Relaxed structures from a DFT study of a free-standing 0.48 nm diameter [0001] nanowire of VSi2 (P6222); 9 atoms per repeat

They can include metastable forms, forms that only their symmetry keeps from distorting, and reference structures, such as a clean host or a free molecule. Many lattices were held, and may come from another functional.

A wire (6 Si and 3 V atoms), relaxed in PBEsol:
9
Lattice="6.3219 0 0 0 15.1 0 0 -7.55 13.077" pbc="T F F"
Si 2.607 4.643 5.106
Si 4.855 4.657 5.441
Si 1.609 2.42 5.552
Si 5.682 2.538 5.867
V 0.682 4.675 6.468
V 3.534 2.919 6.823
Si 2.87 5.066 7.668
V 5.268 4.038 7.843
Si 1.342 3.019 8.077

A wire (6 Si and 3 V atoms), relaxed in r2SCAN:
9
Lattice="6.3219 0 0 0 15.1 0 0 -7.55 13.077" pbc="T F F"
Si 2.623 4.645 5.103
Si 4.855 4.653 5.442
Si 1.593 2.417 5.551
Si 5.681 2.541 5.867
V 0.69 4.665 6.448
V 3.524 2.919 6.803
Si 2.866 5.056 7.683
V 5.269 4.042 7.861
Si 1.347 3.036 8.088

A wire (6 Si and 3 V atoms, net moment 0.3 μB), relaxed in r2SCAN:
9
Lattice="6.3219 0 0 0 15.1 0 0 -7.55 13.077" pbc="T F F"
Si 2.638 4.624 5.016
Si 1.575 2.406 5.461
Si 4.849 4.684 5.52
Si 5.686 2.544 5.947
V 0.749 4.684 6.423
V 3.465 2.887 6.782
Si 2.883 5.057 7.656
V 5.269 4.062 7.975
Si 1.335 3.026 8.068
